Relaxed structures from a DFT study of ZrCp(NMe2)3 adsorbed on Si(110), with one H on each top Si atom

They can include metastable forms and reference structures, such as a clean host or a free molecule. Learned potentials proposed many of the starting structures, and made any amorphous part.

A slab (C11H47N3Si60Zr), relaxed in r2SCAN+rVV10 with the first 24 atoms held:
122
Lattice="11.531 0 0 0 10.8715 0 0 0 34" pbc="T T F"
H 0 0.874 5
H 3.844 0.874 5
H 7.687 0.874 5
H 1.922 3.203 5
H 5.766 3.203 5
H 9.609 3.203 5
H 0 6.309 5
H 3.844 6.309 5
H 7.687 6.309 5
H 1.922 8.639 5
H 5.766 8.639 5
H 9.609 8.639 5
Si 0 0 6.214
Si 3.844 0 6.214
Si 7.687 0 6.214
Si 1.922 4.077 6.214
Si 5.766 4.077 6.214
Si 9.609 4.077 6.214
Si 0 5.436 6.214
Si 3.844 5.436 6.214
Si 7.687 5.436 6.214
Si 1.922 9.513 6.214
Si 5.766 9.513 6.214
Si 9.609 9.513 6.214
Si 0.001 1.359 8.129
Si 3.843 1.36 8.129
Si 7.686 1.36 8.127
Si 1.921 2.719 8.13
Si 5.765 2.719 8.131
Si 9.609 2.717 8.126
Si 0 6.796 8.13
Si 3.843 6.795 8.128
Si 7.687 6.796 8.127
Si 1.922 8.155 8.13
Si 5.764 8.154 8.128
Si 9.609 8.154 8.129
Si 3.844 0.002 10.05
Si 7.685 0 10.043
Si 9.609 4.079 10.041
Si 3.843 5.438 10.047
Si 7.686 5.437 10.044
Si 5.764 9.512 10.048
Si 9.608 9.514 10.049
Si 0.001 10.87 10.048
Si 1.921 4.078 10.051
Si 5.764 4.079 10.051
Si 0 5.438 10.051
Si 1.923 9.512 10.051
Si 0 1.358 11.967
Si 3.846 1.361 11.971
Si 7.683 1.36 11.958
Si 1.922 2.717 11.97
Si 5.765 2.727 11.978
Si 9.607 2.714 11.953
Si 3.844 6.794 11.968
Si 7.687 6.797 11.961
Si 11.528 6.795 11.974
Si 1.921 8.153 11.972
Si 5.765 8.158 11.971
Si 9.607 8.159 11.971
Si 7.686 0.012 13.88
Si 1.92 4.081 13.883
Si 5.768 4.089 13.901
Si 9.608 4.077 13.861
Si 3.839 5.428 13.881
Si 7.694 5.43 13.87
Si 11.528 5.421 13.883
Si 1.92 9.523 13.883
Si 5.77 9.527 13.886
Si 9.602 9.529 13.883
Si 3.842 10.866 13.884
Si 11.528 10.865 13.882
H 3.831 0.878 15.091
H 7.69 0.926 15.065
H 11.529 0.87 15.095
H 1.919 3.207 15.097
H 5.788 3.213 15.114
H 9.598 3.186 15.062
H 3.808 6.322 15.078
H 7.734 6.326 15.066
H 11.517 6.289 15.101
H 5.774 8.639 15.091
H 1.918 8.65 15.097
H 9.603 8.65 15.094
H 5.639 5.548 16.429
H 5.91 10.856 16.518
H 8.226 10.241 16.783
H 4.062 3.663 16.96
H 9.062 4.74 17.02
H 10.04 2.263 17.259
H 7.074 5.768 17.433
C 6.031 5.459 17.454
C 5.918 0.339 17.559
H 5.158 1.122 17.633
C 8.209 10.651 17.806
N 7.229 0.829 17.941
C 9.173 4.191 17.944
H 9.211 0.136 18.041
C 4.468 3.769 17.98
N 5.879 4.119 17.969
C 9.693 2.886 18.07
H 5.468 6.188 18.06
H 5.594 10.37 18.194
H 4.294 2.833 18.516
H 3.874 4.545 18.486
H 7.984 9.804 18.476
Zr 7.211 2.729 18.774
C 8.812 4.647 19.236
C 9.65 2.529 19.439
H 8.375 5.606 19.472
H 9.963 1.586 19.863
C 9.111 3.621 20.161
N 6.173 2.256 20.499
H 6.599 0.206 20.555
H 5.6 4.255 20.793
C 6.195 0.991 21.198
H 8.946 3.658 21.227
C 5.622 3.304 21.333
H 5.183 0.69 21.509
H 4.59 3.071 21.637
H 6.809 1.032 22.112
H 6.204 3.451 22.257

A slab (C11H47N3Si60Zr), relaxed in r2SCAN+rVV10 with the first 24 atoms held:
122
Lattice="11.531 0 0 0 10.8715 0 0 0 34" pbc="T T F"
H 0 0.874 5
H 3.844 0.874 5
H 7.687 0.874 5
H 1.922 3.203 5
H 5.766 3.203 5
H 9.609 3.203 5
H 0 6.309 5
H 3.844 6.309 5
H 7.687 6.309 5
H 1.922 8.639 5
H 5.766 8.639 5
H 9.609 8.639 5
Si 0 0 6.214
Si 3.844 0 6.214
Si 7.687 0 6.214
Si 1.922 4.077 6.214
Si 5.766 4.077 6.214
Si 9.609 4.077 6.214
Si 0 5.436 6.214
Si 3.844 5.436 6.214
Si 7.687 5.436 6.214
Si 1.922 9.513 6.214
Si 5.766 9.513 6.214
Si 9.609 9.513 6.214
Si 0 1.359 8.13
Si 3.842 1.36 8.128
Si 7.688 1.36 8.129
Si 1.921 2.719 8.13
Si 5.765 2.717 8.125
Si 9.61 2.718 8.13
Si 0 6.794 8.13
Si 3.842 6.796 8.13
Si 7.688 6.796 8.128
Si 1.921 8.154 8.129
Si 5.765 8.153 8.127
Si 9.61 8.154 8.128
Si 3.841 0 10.046
Si 7.687 0.001 10.048
Si 5.764 4.078 10.039
Si 9.608 4.077 10.05
Si 3.842 5.436 10.05
Si 7.687 5.435 10.045
Si 1.92 9.513 10.048
Si 5.764 9.515 10.043
Si 9.609 9.514 10.047
Si -0.001 0.003 10.052
Si 1.921 4.077 10.051
Si 0 5.436 10.051
Si 3.842 1.355 11.968
Si 7.685 1.36 11.969
Si 11.529 1.364 11.972
Si 1.923 2.721 11.975
Si 5.762 2.719 11.954
Si 9.606 2.723 11.975
Si -0.001 6.797 11.971
Si 3.844 6.793 11.973
Si 7.685 6.793 11.965
Si 1.922 8.155 11.968
Si 5.765 8.154 11.959
Si 9.607 8.154 11.966
Si 1.923 4.09 13.888
Si 5.765 4.079 13.865
Si 9.605 4.093 13.888
Si -0.001 5.432 13.886
Si 3.848 5.431 13.892
Si 7.68 5.434 13.883
Si 1.918 9.523 13.879
Si 5.764 9.508 13.874
Si 9.609 9.523 13.875
Si 3.846 10.86 13.883
Si 7.682 10.86 13.879
Si 11.529 10.867 13.881
H 5.771 3.166 15.048
H 3.852 0.88 15.084
H 7.677 0.861 15.095
H 11.527 0.865 15.097
H 1.921 3.215 15.101
H 9.606 3.216 15.099
H 3.86 6.308 15.105
H 7.657 6.324 15.086
H 11.529 6.308 15.099
H 1.907 8.639 15.085
H 5.774 8.605 15.067
H 9.615 8.644 15.082
H 3.768 9.54 16.533
H 7.531 4.272 16.677
H 7.437 9.57 16.727
H 5.086 4.447 16.872
H 8.895 7.349 16.988
H 5.298 10.142 17.182
C 4.349 9.682 17.459
H 2.703 7.544 17.554
C 7.612 4.659 17.705
C 7.757 9.133 17.661
H 8.559 5.191 17.791
C 8.531 7.963 17.799
C 5.247 4.79 17.904
N 6.5 5.51 18.046
H 3.786 10.405 18.071
H 4.393 5.419 18.17
N 4.54 8.433 18.155
H 7.658 3.777 18.364
C 3.24 7.857 18.464
H 5.215 3.901 18.555
Zr 6.229 7.406 18.832
H 2.599 8.587 18.982
C 7.462 9.62 18.957
H 3.336 6.991 19.122
C 8.719 7.721 19.18
H 6.872 10.495 19.189
H 9.256 6.891 19.614
C 8.063 8.751 19.898
N 5.562 6.843 20.706
H 6.355 4.906 20.752
H 4.697 8.73 21.025
H 8.02 8.846 20.972
C 5.907 5.638 21.426
C 4.957 7.825 21.581
H 5.019 5.179 21.888
H 4.033 7.439 22.037
H 6.623 5.834 22.241
H 5.626 8.115 22.408

A slab (C11H47N3Si60Zr), relaxed in r2SCAN+rVV10 with the first 24 atoms held:
122
Lattice="11.531 0 0 0 10.8715 0 0 0 34" pbc="T T F"
H 0 0.874 5
H 3.844 0.874 5
H 7.687 0.874 5
H 1.922 3.203 5
H 5.766 3.203 5
H 9.609 3.203 5
H 0 6.309 5
H 3.844 6.309 5
H 7.687 6.309 5
H 1.922 8.639 5
H 5.766 8.639 5
H 9.609 8.639 5
Si 0 0 6.214
Si 3.844 0 6.214
Si 7.687 0 6.214
Si 1.922 4.077 6.214
Si 5.766 4.077 6.214
Si 9.609 4.077 6.214
Si 0 5.436 6.214
Si 3.844 5.436 6.214
Si 7.687 5.436 6.214
Si 1.922 9.513 6.214
Si 5.766 9.513 6.214
Si 9.609 9.513 6.214
Si 0 1.359 8.13
Si 3.844 1.358 8.13
Si 7.687 1.358 8.13
Si 1.923 2.717 8.128
Si 5.766 2.717 8.127
Si 9.609 2.717 8.128
Si 0 6.796 8.126
Si 3.844 6.795 8.129
Si 7.687 6.795 8.128
Si 1.923 8.155 8.13
Si 5.766 8.155 8.13
Si 9.609 8.154 8.129
Si 1.922 4.076 10.047
Si 5.766 4.077 10.044
Si 9.609 4.077 10.046
Si 0 5.435 10.042
Si 3.844 5.435 10.047
Si 7.687 5.437 10.047
Si 9.608 9.514 10.048
Si 0 10.87 10.049
Si 3.845 0.001 10.051
Si 7.686 0.001 10.052
Si 1.924 9.513 10.051
Si 5.765 9.511 10.053
Si 3.846 1.361 11.971
Si 7.687 1.362 11.972
Si 11.528 1.356 11.97
Si 1.919 2.713 11.964
Si 5.766 2.725 11.967
Si 9.61 2.722 11.969
Si 0 6.794 11.958
Si 3.844 6.789 11.971
Si 7.689 6.796 11.967
Si 1.923 8.152 11.97
Si 5.765 8.153 11.975
Si 9.61 8.154 11.966
Si 1.912 4.077 13.874
Si 5.775 4.089 13.88
Si 9.611 4.087 13.883
Si 0.002 5.433 13.869
Si 3.839 5.412 13.879
Si 7.692 5.431 13.878
Si 1.923 9.52 13.883
Si 5.765 9.522 13.888
Si 9.608 9.517 13.88
Si 3.843 10.867 13.884
Si 7.689 10.865 13.885
Si 11.53 10.861 13.883
H 3.839 0.872 15.096
H 7.699 0.867 15.099
H 11.527 0.864 15.097
H 1.889 3.199 15.084
H 5.804 3.198 15.074
H 9.602 3.2 15.086
H 0.026 6.328 15.066
H 3.808 6.303 15.079
H 7.693 6.313 15.084
H 1.925 8.648 15.097
H 5.763 8.647 15.102
H 9.605 8.639 15.093
H 3.945 3.258 16.457
H 10.228 5.026 16.642
H 5.863 1.815 16.684
H 4.91 6.623 16.919
H 7.438 7.48 16.998
H 9.342 6.418 17.273
H 9.811 2.786 17.547
C 4.101 3.611 17.488
H 3.726 4.633 17.554
C 9.795 5.468 17.553
C 5.978 2.176 17.717
C 5.495 6.78 17.812
N 5.491 3.537 17.867
C 6.833 7.224 17.854
H 7.041 2.102 17.966
H 3.472 2.976 18.133
N 8.839 4.573 18.164
H 10.643 5.678 18.226
H 5.436 1.476 18.371
C 9.499 3.311 18.463
Zr 6.856 4.801 18.778
H 8.847 2.647 19.034
H 10.406 3.474 19.066
C 5.065 6.561 19.142
C 7.236 7.279 19.211
H 4.092 6.204 19.448
H 8.212 7.571 19.571
C 6.14 6.875 20.009
H 5.119 2.813 20.51
N 6.949 3.828 20.597
H 8.779 4.753 21.048
H 6.127 6.806 21.086
C 5.896 3.069 21.233
C 7.989 4.178 21.54
H 6.282 2.134 21.666
H 8.456 3.28 21.973
H 5.422 3.629 22.056
H 7.605 4.779 22.38

A slab (C11H47N3Si60Zr), relaxed in r2SCAN+rVV10 with the first 24 atoms held:
122
Lattice="11.531 0 0 0 10.8715 0 0 0 34" pbc="T T F"
H 0 0.874 5
H 3.844 0.874 5
H 7.687 0.874 5
H 1.922 3.203 5
H 5.766 3.203 5
H 9.609 3.203 5
H 0 6.309 5
H 3.844 6.309 5
H 7.687 6.309 5
H 1.922 8.639 5
H 5.766 8.639 5
H 9.609 8.639 5
Si 0 0 6.214
Si 3.844 0 6.214
Si 7.687 0 6.214
Si 1.922 4.077 6.214
Si 5.766 4.077 6.214
Si 9.609 4.077 6.214
Si 0 5.436 6.214
Si 3.844 5.436 6.214
Si 7.687 5.436 6.214
Si 1.922 9.513 6.214
Si 5.766 9.513 6.214
Si 9.609 9.513 6.214
Si -0.001 1.36 8.127
Si 3.844 1.359 8.129
Si 7.686 1.358 8.13
Si 1.922 2.717 8.129
Si 5.765 2.718 8.129
Si 9.608 2.717 8.128
Si -0.001 6.795 8.128
Si 3.844 6.795 8.128
Si 7.686 6.795 8.128
Si 1.921 8.153 8.128
Si 5.765 8.155 8.13
Si 9.608 8.153 8.128
Si 3.842 0 10.049
Si 11.53 0 10.043
Si 1.922 4.076 10.049
Si 9.607 4.077 10.047
Si -0.001 5.434 10.045
Si 3.843 5.435 10.047
Si 7.685 5.434 10.046
Si 1.921 9.513 10.045
Si 9.608 9.512 10.047
Si 7.687 0 10.051
Si 5.764 4.073 10.05
Si 5.765 9.513 10.052
Si 3.84 1.353 11.973
Si 7.688 1.354 11.975
Si 11.528 1.361 11.959
Si 1.92 2.718 11.972
Si 5.764 2.711 11.97
Si 9.607 2.722 11.97
Si 0 6.794 11.961
Si 3.84 6.795 11.965
Si 7.687 6.792 11.966
Si 1.919 8.158 11.966
Si 5.764 8.151 11.971
Si 9.609 8.151 11.965
Si 1.917 4.089 13.883
Si 5.764 4.079 13.878
Si 9.612 4.089 13.884
Si -0.001 5.441 13.88
Si 3.845 5.424 13.873
Si 7.683 5.424 13.877
Si 1.911 9.521 13.881
Si 5.764 9.514 13.885
Si 9.614 9.515 13.878
Si 3.84 10.857 13.887
Si 7.689 10.854 13.887
Si 11.524 10.868 13.868
H 3.849 0.866 15.095
H 7.692 0.855 15.102
H 11.512 0.889 15.067
H 1.915 3.216 15.1
H 5.763 3.211 15.095
H 9.616 3.203 15.089
H 0.005 6.341 15.075
H 3.857 6.303 15.081
H 7.67 6.306 15.084
H 1.881 8.63 15.081
H 5.762 8.638 15.099
H 9.641 8.638 15.087
H 1.718 0.197 16.601
H 9.678 5.428 16.558
H 1.692 5.518 16.793
H 3.175 7.739 16.82
H 8.745 7.595 16.881
H 2.804 9.868 17.312
H 10.883 0.319 17.393
H 11.065 4.883 17.515
C 10.156 5.483 17.549
C 1.977 10.541 17.533
C 2.037 6.036 17.676
C 2.814 7.213 17.691
N 10.434 6.849 17.92
C 9.209 7.627 17.877
H 9.392 8.679 18.114
N 0.841 9.831 18.077
H 2.342 0.44 18.232
H 9.458 5.007 18.257
C 11.291 10.773 18.326
H 8.465 7.252 18.598
Zr 0.533 7.865 18.711
H 0.112 0.75 18.933
H 10.475 10.303 18.878
C 1.768 5.673 19.017
C 3.03 7.581 19.041
H 1.181 4.827 19.343
H 3.579 8.446 19.383
C 2.389 6.624 19.862
H 9.904 6.651 20.623
N 11.261 8.247 20.578
H 2.363 6.627 20.942
H 1.023 9.868 20.91
C 10.367 7.371 21.301
C 0.349 9.21 21.464
H 9.565 7.939 21.795
H 11.125 9.842 21.956
H 10.889 6.806 22.091
H 0.931 8.725 22.265
